Relaxed surfaces of WB4 (P63/mmc)

Miller indices refer to the conventional cell with roughly a = 3.0 Å, c = 11.0 Å. A slab's termination, or an adsorbate's site, needn't be the most stable one. Unless it was free, the lattice is the bulk crystal's, which may come from another functional.

A (0001) slab (16 B and 4 W atoms), relaxed in r2SCAN:
20
Lattice="2.9507 0 0 0 5.1107 0 0 0 26.6937" pbc="T T F"
B 1.475 4.208 8.398
B 1.475 2.499 8.919
B 1.475 0.702 9.009
B 0 3.433 8.963
W 0 1.698 10.541
W 1.475 4.291 10.662
B 1.475 0.866 12.128
B 0 3.419 12.132
B 0 1.703 12.84
B 1.475 4.262 12.852
B 0 3.405 13.842
B 1.475 0.853 13.854
B 0 1.69 14.566
B 1.475 4.247 14.562
W 0 3.375 16.031
W 1.475 0.858 16.153
B 0 1.853 17.685
B 1.475 4.233 17.73
B 0 0.056 17.775
B 0 3.458 18.296

A (0001) slab with B6 beyond the crystal's formula (22 B and 4 W atoms), relaxed in r2SCAN:
26
Lattice="2.9507 0 0 0 5.1107 0 0 0 28.1265" pbc="T T F"
B 1.475 4.402 7.462
B 1.475 0.807 8.114
B 0 3.543 8.084
B 0 1.707 8.937
B 1.475 4.297 9.114
B 1.475 0.921 9.749
B 0 3.352 9.762
W 0 1.711 11.324
W 1.475 4.248 11.325
B 1.475 0.852 12.841
B 0 3.403 12.839
B 0 1.699 13.57
B 1.475 4.261 13.574
B 1.475 0.85 14.552
B 0 3.412 14.557
B 0 1.708 15.288
B 1.475 4.259 15.285
W 1.475 0.863 16.802
W 0 3.4 16.802
B 0 1.758 18.365
B 1.475 4.19 18.378
B 1.475 0.814 19.012
B 0 3.404 19.19
B 0 1.568 20.042
B 1.475 4.304 20.012
B 1.475 0.708 20.664

A (0001) slab with B4 beyond the crystal's formula (12 B and 2 W atoms), relaxed in r2SCAN:
14
Lattice="2.9507 0 0 -1.4753 2.5553 0 0 0 28.1265" pbc="T T F"
B 1.475 0.086 7.812
B 1.475 1.694 7.991
B 0 1.746 9.161
B 1.475 0.867 9.709
W 0 1.689 11.328
B 1.475 0.838 12.845
B 0 1.697 13.558
B 1.475 0.858 14.568
B 0 1.718 15.281
W 1.475 0.866 16.799
B 0 1.688 18.418
B 1.475 0.81 18.966
B 0 0.861 20.135
B 0 2.47 20.314
